Relaxed surfaces of Nb3NC2 (P63/mmc)

Miller indices refer to the conventional cell with roughly a = 3.1 Å, c = 16.0 Å. A slab's termination, or an adsorbate's site, needn't be the most stable one. Unless it was free, the lattice is the bulk crystal's, which may come from another functional.

A (10-10) slab (16 C, 8 N and 24 Nb atoms), relaxed in r2SCAN:
48
Lattice="3.133 0 0 0 15.8171 0 0 0 28.3464" pbc="T T F"
N 0 3.954 7.819
Nb 1.567 2.58 8.529
Nb 1.567 5.329 8.529
C 0 1.185 9.111
C 0 6.723 9.111
Nb 1.567 0.089 10.191
N 1.567 3.954 10.159
Nb 1.567 7.819 10.191
Nb 0 2.524 11.036
Nb 0 5.385 11.036
C 0 9.289 10.963
C 0 14.437 10.963
C 1.567 1.272 11.911
C 1.567 6.637 11.911
Nb 1.567 10.381 11.914
Nb 1.567 13.344 11.914
N 0 3.954 12.81
Nb 0 0.031 12.864
Nb 0 7.878 12.864
N 0 11.863 12.852
Nb 1.567 2.545 13.726
Nb 1.567 5.363 13.726
C 1.567 9.236 13.679
C 1.567 14.49 13.679
Nb 0 10.454 14.621
Nb 0 13.272 14.621
C 0 1.327 14.667
C 0 6.581 14.667
N 1.567 3.954 15.494
Nb 1.567 7.939 15.482
N 1.567 11.863 15.536
Nb 1.567 15.786 15.482
Nb 0 2.473 16.433
Nb 0 5.436 16.433
C 0 9.18 16.435
C 0 14.545 16.435
Nb 1.567 10.432 17.31
Nb 1.567 13.294 17.31
C 1.567 1.38 17.383
C 1.567 6.528 17.383
Nb 0 7.998 18.155
N 0 11.863 18.187
Nb 0 15.728 18.155
C 1.567 9.094 19.235
C 1.567 14.632 19.235
Nb 0 10.488 19.818
Nb 0 13.237 19.818
N 1.567 11.863 20.527

A (10-11) slab (16 C, 8 N and 24 Nb atoms), relaxed in r2SCAN with the first 24 atoms held:
48
Lattice="3.133 0 0 1.5665 16.0481 0 0 0 28.3592" pbc="T T F"
C 3.133 8.47 11.845
Nb 1.567 15.131 12.07
C 1.567 5.743 12.295
N 3.133 2.98 12.738
C 3.133 13.69 12.74
Nb 1.567 9.543 12.947
Nb 1.567 1.442 13.392
Nb 3.133 6.877 13.407
Nb 1.567 12.312 13.422
Nb 1.567 4.212 13.867
C 3.133 0.064 14.074
N 3.133 10.775 14.076
C 1.567 8.012 14.519
Nb 3.133 14.672 14.744
C 3.133 5.284 14.969
N 1.567 2.521 15.413
C 1.567 13.232 15.415
Nb 3.133 9.084 15.621
Nb 3.133 0.983 16.066
Nb 1.567 6.418 16.081
Nb 3.133 11.853 16.096
Nb 3.133 3.753 16.542
N 1.567 10.316 16.75
C 3.133 15.653 16.748
N 3.133 3.795 7.815
Nb 1.567 2.322 8.281
C 3.133 0.841 8.621
Nb 1.567 5.029 8.743
Nb 3.133 15.611 9.5
C 3.133 6.312 9.555
C 1.567 14.048 10.036
N 1.567 3.4 10.113
Nb 3.133 1.841 10.735
Nb 1.567 7.22 10.81
Nb 3.133 12.759 10.884
Nb 3.133 4.67 11.222
C 1.567 0.473 11.389
N 1.567 11.425 11.534
C 3.133 7.495 17.179
Nb 1.567 14.125 17.305
C 1.567 4.734 17.702
Nb 1.567 8.608 18.237
C 3.133 12.82 18.23
Nb 1.567 11.42 18.562
Nb 3.133 6.027 18.674
N 3.133 9.835 19.327
C 1.567 7.051 19.961
Nb 3.133 8.283 20.607

A (20-21) slab (32 C, 16 N and 48 Nb atoms), relaxed in r2SCAN with the first 54 atoms held:
96
Lattice="3.133 0 0 1.5665 31.7503 0 0 0 29.3031" pbc="T T F"
C 1.567 0.915 11.669
Nb 1.567 23.407 11.783
C 3.133 14.149 11.897
C 1.567 6.192 12.122
N 1.567 27.347 12.121
Nb 3.133 17.99 12.226
Nb 1.567 10.033 12.451
Nb 3.133 20.79 12.466
Nb 1.567 31.287 12.459
Nb 1.567 12.833 12.691
N 3.133 3.476 12.797
C 3.133 24.631 12.796
C 1.567 16.674 13.021
Nb 3.133 7.416 13.135
C 3.133 29.908 13.248
N 3.133 11.356 13.473
C 1.567 21.951 13.474
Nb 1.567 1.999 13.578
Nb 1.567 4.799 13.818
Nb 3.133 15.295 13.81
Nb 1.567 25.792 13.803
Nb 1.567 28.592 14.043
C 1.567 8.64 14.147
N 3.133 19.235 14.148
C 3.133 0.683 14.373
Nb 3.133 23.175 14.486
C 1.567 13.917 14.6
C 3.133 5.96 14.825
N 3.133 27.115 14.824
Nb 1.567 17.758 14.929
Nb 3.133 9.801 15.155
Nb 1.567 20.558 15.17
Nb 3.133 31.055 15.162
Nb 3.133 12.601 15.395
N 1.567 3.244 15.5
C 1.567 24.399 15.499
C 3.133 16.442 15.724
Nb 1.567 7.184 15.838
C 1.567 29.676 15.952
N 1.567 11.124 16.176
C 3.133 21.719 16.177
Nb 3.133 1.767 16.281
Nb 3.133 4.567 16.521
Nb 1.567 15.064 16.514
Nb 3.133 25.56 16.506
Nb 3.133 28.36 16.746
C 3.133 8.408 16.851
N 1.567 19.003 16.852
C 1.567 0.451 17.076
Nb 1.567 22.943 17.19
C 3.133 13.685 17.303
C 1.567 5.728 17.529
N 1.567 26.883 17.528
Nb 3.133 17.526 17.633
N 3.133 3.872 7.82
Nb 1.567 2.452 8.416
Nb 1.567 5.196 8.634
C 3.133 0.994 8.891
N 3.133 19.682 9.144
C 3.133 6.542 9.341
Nb 1.567 18.249 9.727
Nb 3.133 31.549 9.876
Nb 1.567 20.985 9.976
N 1.567 3.696 10.141
C 3.133 16.814 10.206
Nb 1.567 7.554 10.516
C 3.133 22.351 10.647
C 1.567 30.012 10.554
Nb 3.133 2.191 10.896
Nb 3.133 5.052 11.134
Nb 1.567 15.626 11.209
C 3.133 8.968 11.409
N 1.567 19.462 11.465
Nb 3.133 28.741 11.482
Nb 1.567 9.555 17.839
Nb 1.567 30.728 17.757
Nb 3.133 20.429 17.884
Nb 1.567 12.405 18.088
C 3.133 24.121 18.195
Nb 3.133 7.067 18.46
C 1.567 16.313 18.481
N 3.133 10.907 18.844
C 3.133 29.511 18.789
C 1.567 21.44 18.971
Nb 3.133 14.771 19.113
Nb 1.567 25.327 19.151
Nb 1.567 28.148 19.24
C 1.567 8.067 19.646
Nb 3.133 22.811 19.822
C 1.567 13.583 20.105
N 3.133 26.637 20.132
Nb 3.133 9.408 20.348
Nb 3.133 12.143 20.579
C 1.567 23.937 21.017
N 1.567 10.715 21.171
Nb 3.133 25.216 21.55

A (10-12) slab (16 C, 8 N and 24 Nb atoms), relaxed in r2SCAN with the first 20 atoms held:
48
Lattice="3.133 0 0 0 16.7221 0 0 0 27.5558" pbc="T T F"
Nb 1.567 0.357 11.611
C 0 15.61 12.063
Nb 1.567 3.015 12.523
Nb 0 5.72 12.495
Nb 1.567 8.424 12.466
Nb 1.567 14.081 12.495
C 0 12.552 12.926
Nb 1.567 11.082 13.378
N 1.567 1.099 13.778
C 0 3.897 13.782
C 1.567 6.662 13.774
N 0 9.46 13.778
Nb 0 16.198 14.177
C 1.567 14.729 14.629
Nb 0 7.544 15.033
Nb 0 2.134 15.089
Nb 1.567 4.839 15.061
Nb 0 13.2 15.061
C 1.567 11.671 15.493
Nb 0 10.202 15.945
Nb 1.567 4.579 7.741
C 0 5.688 8.583
N 1.567 2.844 8.745
Nb 0 1.145 9.23
C 1.567 16.438 9.345
Nb 0 3.863 10.032
Nb 1.567 6.499 10.006
Nb 0 15.001 10.055
C 1.567 13.384 10.305
Nb 0 11.967 10.939
N 0 1.92 11.185
C 1.567 4.818 11.245
C 0 7.593 11.182
N 1.567 10.552 11.369
N 0 0.006 16.187
C 0 5.741 16.31
C 1.567 2.966 16.373
N 1.567 8.639 16.371
Nb 1.567 15.314 16.616
C 0 13.897 17.251
Nb 0 4.06 17.55
Nb 1.567 6.696 17.523
Nb 1.567 12.279 17.501
C 0 10.842 18.21
Nb 1.567 9.414 18.326
N 0 7.715 18.81
C 1.567 4.87 18.973
Nb 0 5.98 19.815
